Relaxed structures: P6/mmm TaB2(10-11) on Fm-3m LaS(100)

8 cells of TaB2(10-11) on 6 of LaS(100), with [10-1-2] along [011]; the film is strained by +0.9% and −2.5% in the plane and +0.2% along its normal. The learned potential PET-MAD placed the film on the substrate, for up to three pairs of terminations. DFT then relaxed up to 6 Å on each side of the interface, with the rest of the substrate held and the rest of the film rigid, and the same atoms of each slab alone.

The interface (96 B, 24 La, 24 S and 48 Ta atoms), relaxed in r2SCAN+rVV10:
192
Lattice="8.2953 0 0 0 12.443 0 0 0 35.84" pbc="T T F"
S 4.146 0.006 6.647
S 8.294 0.006 6.647
S 4.146 4.153 6.647
S 8.294 4.153 6.647
S 4.146 8.301 6.647
S 8.294 8.301 6.647
La 2.072 2.08 6.894
La 6.219 2.08 6.894
La 2.072 6.227 6.894
La 6.219 6.227 6.894
La 2.072 10.375 6.894
La 6.219 10.375 6.894
La 0 0.004 9.692
La 4.148 0.004 9.692
S 2.072 2.078 9.701
S 6.22 2.078 9.701
La 0 4.152 9.692
La 4.148 4.152 9.692
S 2.072 6.226 9.701
S 6.22 6.226 9.701
La 0 8.3 9.692
La 4.148 8.3 9.692
S 2.072 10.374 9.701
S 6.22 10.374 9.701
La 6.212 2.083 12.539
La 2.065 6.224 12.529
La 6.212 10.364 12.54
La 2.068 2.07 12.576
La 6.216 6.224 12.583
La 2.068 10.378 12.575
S 4.14 0.003 12.73
S 8.293 0.003 12.677
S 4.144 4.153 12.697
S 8.291 4.151 12.721
S 4.144 8.295 12.695
S 8.291 8.297 12.722
S 2.151 6.222 15.307
S 6.259 2.147 15.361
S 6.255 10.295 15.369
S 2.028 1.986 15.556
S 6.139 6.225 15.594
S 2.031 10.463 15.551
La 8.202 -0.001 15.689
La 4.093 4.06 15.761
La 0.018 4.248 15.841
La 0.022 8.2 15.843
La 4.09 8.382 15.755
La 4.21 0.004 15.855
B 4.42 1.571 18.204
B 0.278 6.235 18.157
B 4.419 10.901 18.208
B 0.251 0.014 18.286
B 0.244 3.13 18.267
B 4.395 4.682 18.288
B 4.396 7.789 18.288
B 0.245 9.341 18.265
Ta 2.027 1.592 18.535
Ta 6.173 6.235 18.513
Ta 2.027 10.879 18.538
B 7.932 1.572 18.639
Ta 6.177 3.115 18.632
B 3.777 6.235 18.63
Ta 6.177 9.357 18.628
B 7.933 10.899 18.64
B 3.806 0.015 18.712
Ta 6.178 0.014 18.671
B 3.8 3.12 18.681
Ta 2.028 4.678 18.668
B 7.954 4.692 18.712
Ta 2.028 7.792 18.668
B 7.954 7.779 18.712
B 3.8 9.35 18.679
B 2.692 0.014 20.214
B 6.845 4.691 20.236
B 6.844 7.781 20.235
B 6.862 1.576 20.28
B 2.704 3.111 20.255
B 2.717 6.235 20.289
B 2.704 9.359 20.255
B 6.861 10.895 20.279
Ta 0.349 0.014 20.614
Ta 4.467 1.564 20.614
Ta 0.333 3.127 20.622
Ta 4.49 4.679 20.623
Ta 0.319 6.236 20.608
Ta 4.49 7.792 20.623
Ta 0.332 9.344 20.621
Ta 4.467 10.907 20.615
B 6.277 0.014 20.94
B 2.122 1.569 20.93
B 6.276 3.126 20.939
B 2.129 4.678 20.94
B 6.267 6.236 20.93
B 2.129 7.793 20.94
B 6.276 9.345 20.939
B 2.123 10.902 20.93
B 5.144 0.014 22.33
B 0.995 1.568 22.326
B 5.143 3.126 22.327
B 0.997 4.679 22.328
B 5.142 6.236 22.329
B 0.997 7.791 22.328
B 5.143 9.345 22.327
B 0.995 10.902 22.326
Ta 2.801 0.014 22.682
Ta 6.944 1.568 22.703
Ta 2.798 3.124 22.692
Ta 6.947 4.681 22.688
Ta 2.797 6.236 22.709
Ta 6.947 7.79 22.688
Ta 2.798 9.347 22.692
Ta 6.944 10.903 22.702
B 0.436 0.014 23.044
B 4.584 1.569 23.044
B 0.436 3.124 23.044
B 4.584 4.68 23.044
B 0.436 6.235 23.044
B 4.584 7.791 23.044
B 0.436 9.346 23.044
B 4.584 10.901 23.044
B 7.644 0.014 24.431
B 3.496 1.57 24.431
B 7.644 3.125 24.431
B 3.496 4.68 24.431
B 7.644 6.236 24.431
B 3.496 7.791 24.431
B 7.644 9.347 24.431
B 3.496 10.902 24.431
Ta 5.291 0.014 24.776
Ta 1.143 1.569 24.776
Ta 5.291 3.125 24.776
Ta 1.143 4.68 24.776
Ta 5.291 6.236 24.776
Ta 1.143 7.791 24.776
Ta 5.291 9.346 24.776
Ta 1.143 10.902 24.776
B 2.94 0.014 25.119
B 7.088 1.57 25.119
B 2.94 3.125 25.119
B 7.088 4.681 25.119
B 2.94 6.236 25.119
B 7.088 7.791 25.119
B 2.94 9.347 25.119
B 7.088 10.902 25.119
B 1.819 0.014 26.512
B 5.966 1.569 26.512
B 1.819 3.125 26.512
B 5.966 4.68 26.512
B 1.819 6.236 26.512
B 5.966 7.791 26.512
B 1.819 9.346 26.512
B 5.966 10.902 26.512
Ta 7.762 0.015 26.833
Ta 3.614 1.57 26.833
Ta 7.762 3.126 26.833
Ta 3.614 4.681 26.833
Ta 7.762 6.236 26.833
Ta 3.614 7.792 26.833
Ta 7.762 9.347 26.833
Ta 3.614 10.902 26.833
B 5.385 0.015 27.19
B 1.237 1.57 27.19
B 5.385 3.125 27.19
B 1.237 4.681 27.19
B 5.385 6.236 27.19
B 1.237 7.792 27.19
B 5.385 9.347 27.19
B 1.237 10.902 27.19
Ta 1.935 0.015 28.819
Ta 6.082 1.57 28.819
Ta 1.935 3.126 28.819
Ta 6.082 4.681 28.819
Ta 1.935 6.236 28.819
Ta 6.082 7.792 28.819
Ta 1.935 9.347 28.819
Ta 6.082 10.902 28.819
B 4.319 0.015 29.004
B 0.172 1.571 29.004
B 4.319 3.126 29.004
B 0.172 4.681 29.004
B 4.319 6.237 29.004
B 0.172 7.792 29.004
B 4.319 9.348 29.004
B 0.172 10.903 29.004
B 7.828 0.014 29.246
B 3.68 1.569 29.246
B 7.828 3.124 29.246
B 3.68 4.68 29.246
B 7.828 6.235 29.246
B 3.68 7.79 29.246
B 7.828 9.346 29.246
B 3.68 10.901 29.246

The strained slab of P6/mmm TaB2(10-11) alone (96 B and 48 Ta atoms), relaxed in r2SCAN+rVV10:
144
Lattice="8.2953 0 0 0 12.443 0 0 0 25.6" pbc="T T F"
B 0.31 0.013 7.268
B 4.458 1.568 7.268
B 0.31 3.123 7.268
B 4.458 4.679 7.268
B 0.31 6.234 7.268
B 4.458 7.79 7.268
B 0.31 9.345 7.268
B 4.458 10.901 7.268
B 3.835 0.013 7.536
B 7.982 1.568 7.541
B 3.834 3.124 7.541
B 7.982 4.679 7.538
B 3.834 6.234 7.538
B 7.982 7.79 7.538
B 3.835 9.345 7.537
B 7.982 10.901 7.538
Ta 6.217 0.013 7.7
Ta 2.07 1.568 7.701
Ta 6.217 3.124 7.701
Ta 2.069 4.679 7.701
Ta 6.217 6.234 7.701
Ta 2.07 7.79 7.7
Ta 6.217 9.345 7.7
Ta 2.07 10.901 7.7
B 2.75 0.013 9.332
B 6.898 1.568 9.331
B 2.751 3.123 9.331
B 6.898 4.679 9.331
B 2.751 6.234 9.331
B 6.898 7.79 9.331
B 2.75 9.345 9.331
B 6.898 10.9 9.331
Ta 0.373 0.013 9.699
Ta 4.52 1.568 9.699
Ta 0.373 3.124 9.699
Ta 4.52 4.679 9.699
Ta 0.373 6.234 9.699
Ta 4.52 7.79 9.699
Ta 0.373 9.345 9.699
Ta 4.52 10.9 9.699
B 6.308 0.013 10.008
B 2.16 1.568 10.009
B 6.308 3.124 10.009
B 2.16 4.679 10.009
B 6.308 6.234 10.009
B 2.16 7.79 10.009
B 6.308 9.345 10.009
B 2.16 10.9 10.009
B 5.172 0.013 11.396
B 1.025 1.568 11.396
B 5.172 3.123 11.395
B 1.025 4.679 11.396
B 5.172 6.234 11.396
B 1.025 7.79 11.396
B 5.172 9.345 11.396
B 1.025 10.9 11.396
Ta 2.82 0.013 11.763
Ta 6.968 1.568 11.763
Ta 2.82 3.124 11.763
Ta 6.968 4.679 11.763
Ta 2.82 6.234 11.763
Ta 6.968 7.79 11.763
Ta 2.82 9.345 11.763
Ta 6.968 10.9 11.763
B 0.461 0.013 12.108
B 4.608 1.568 12.108
B 0.461 3.123 12.108
B 4.608 4.679 12.108
B 0.461 6.234 12.108
B 4.608 7.79 12.108
B 0.461 9.345 12.108
B 4.608 10.9 12.108
B 7.668 0.013 13.496
B 3.521 1.569 13.496
B 7.668 3.124 13.496
B 3.521 4.679 13.496
B 7.668 6.235 13.496
B 3.521 7.79 13.496
B 7.668 9.345 13.496
B 3.521 10.901 13.496
Ta 5.316 0.013 13.841
Ta 1.168 1.568 13.841
Ta 5.316 3.124 13.841
Ta 1.168 4.679 13.841
Ta 5.316 6.234 13.841
Ta 1.168 7.79 13.841
Ta 5.316 9.345 13.841
Ta 1.168 10.901 13.841
B 2.965 0.013 14.184
B 7.112 1.569 14.184
B 2.965 3.124 14.184
B 7.112 4.679 14.184
B 2.965 6.235 14.184
B 7.112 7.79 14.184
B 2.965 9.345 14.184
B 7.112 10.901 14.184
B 1.843 0.013 15.577
B 5.991 1.568 15.577
B 1.843 3.124 15.577
B 5.991 4.679 15.577
B 1.843 6.235 15.577
B 5.991 7.79 15.577
B 1.843 9.345 15.577
B 5.991 10.901 15.577
Ta 7.786 0.014 15.898
Ta 3.638 1.569 15.898
Ta 7.786 3.124 15.898
Ta 3.638 4.68 15.898
Ta 7.786 6.235 15.898
Ta 3.638 7.791 15.898
Ta 7.786 9.346 15.898
Ta 3.638 10.901 15.898
B 5.409 0.014 16.255
B 1.261 1.569 16.255
B 5.409 3.124 16.255
B 1.261 4.68 16.255
B 5.409 6.235 16.255
B 1.261 7.79 16.255
B 5.409 9.346 16.255
B 1.261 10.901 16.255
Ta 1.959 0.014 17.884
Ta 6.107 1.569 17.884
Ta 1.959 3.124 17.884
Ta 6.107 4.68 17.884
Ta 1.959 6.235 17.884
Ta 6.107 7.79 17.884
Ta 1.959 9.346 17.884
Ta 6.107 10.901 17.884
B 4.344 0.014 18.069
B 0.196 1.57 18.069
B 4.344 3.125 18.069
B 0.196 4.68 18.069
B 4.344 6.236 18.069
B 0.196 7.791 18.069
B 4.344 9.347 18.069
B 0.196 10.902 18.069
B 7.852 0.013 18.311
B 3.705 1.568 18.311
B 7.852 3.123 18.311
B 3.705 4.679 18.311
B 7.852 6.234 18.311
B 3.705 7.789 18.311
B 7.852 9.345 18.311
B 3.705 10.9 18.311
